Relaxed surfaces of Y5P4Se (Immm)

Miller indices refer to the conventional cell with roughly a = 4.0 Å, b = 5.7 Å, c = 20.2 Å. A slab's termination, or an adsorbate's site, needn't be the most stable one. Unless it was free, the lattice is the bulk crystal's, which may come from another functional.

A (010) slab (12 P, 3 Se and 15 Y atoms), relaxed in RPBE:
30
Lattice="4.052 0 0 0 20.3273 0 0 0 21.0285" pbc="T T F"
Se 2.026 10.164 7.467
P 2.026 2.012 7.611
P 2.026 6.068 7.583
P 2.026 14.26 7.583
P 2.026 18.316 7.611
Y 0 0 7.695
Y 0 4.028 7.77
Y 0 7.965 7.798
Y 0 12.363 7.798
Y 0 16.299 7.77
Se 0 0 10.514
Y 2.026 2.157 10.514
P 0 4.078 10.514
Y 2.026 6.096 10.514
P 0 8.146 10.514
Y 2.026 10.164 10.514
P 0 12.181 10.514
Y 2.026 14.232 10.514
P 0 16.249 10.514
Y 2.026 18.17 10.514
Y 0 7.965 13.23
Y 0 12.363 13.23
Y 0 0 13.333
Y 0 4.028 13.259
Y 0 16.299 13.259
P 2.026 2.012 13.417
P 2.026 6.068 13.445
P 2.026 14.26 13.445
P 2.026 18.316 13.417
Se 2.026 10.164 13.561

A (010) slab with N added as an adsorbate (1 N, 24 P, 6 Se and 30 Y atoms), relaxed in RPBE with the first 40 atoms held:
61
Lattice="8.1039 0 0 0 20.3273 0 0 0 21.0285" pbc="T T F"
Se 2.026 10.164 6.217
Se 6.078 10.164 6.217
P 2.026 6.068 6.333
P 6.078 6.068 6.333
P 2.026 14.26 6.333
P 6.078 14.26 6.333
Y 0 0 6.445
Y 4.052 0 6.445
P 2.026 2.012 6.361
P 6.078 2.012 6.361
P 2.026 18.316 6.361
P 6.078 18.316 6.361
Y 0 4.028 6.52
Y 4.052 4.028 6.52
Y 0 7.965 6.548
Y 4.052 7.965 6.548
Y 0 12.363 6.548
Y 4.052 12.363 6.548
Y 0 16.299 6.52
Y 4.052 16.299 6.52
Se 0 0 9.264
Se 4.052 0 9.264
Y 2.026 2.157 9.264
Y 6.078 2.157 9.264
P 0 4.078 9.264
P 4.052 4.078 9.264
Y 2.026 6.096 9.264
Y 6.078 6.096 9.264
P 0 8.146 9.264
P 4.052 8.146 9.264
Y 2.026 10.164 9.264
Y 6.078 10.164 9.264
P 0 12.181 9.264
P 4.052 12.181 9.264
Y 2.026 14.232 9.264
Y 6.078 14.232 9.264
P 0 16.249 9.264
P 4.052 16.249 9.264
Y 2.026 18.17 9.264
Y 6.078 18.17 9.264
Y 4.054 4.022 12.011
Y 8.102 4.022 12.011
Y 0.007 7.938 11.984
Y 4.045 7.938 11.984
Y 0.055 16.362 12.015
Y 3.997 16.362 12.015
Y 4.059 0.024 12.084
Y 8.096 0.024 12.084
Y 4.157 12.39 12.111
Y 7.999 12.39 12.111
P 6.078 18.353 12.135
P 2.026 2.022 12.158
P 6.078 2.019 12.169
P 2.026 6.038 12.197
P 6.078 6.037 12.18
Se 6.078 9.97 12.209
P 2.026 14.298 12.199
P 6.078 14.492 12.207
P 2.026 18.378 12.175
Se 2.026 10.156 12.297
N 6.078 12.964 13.027
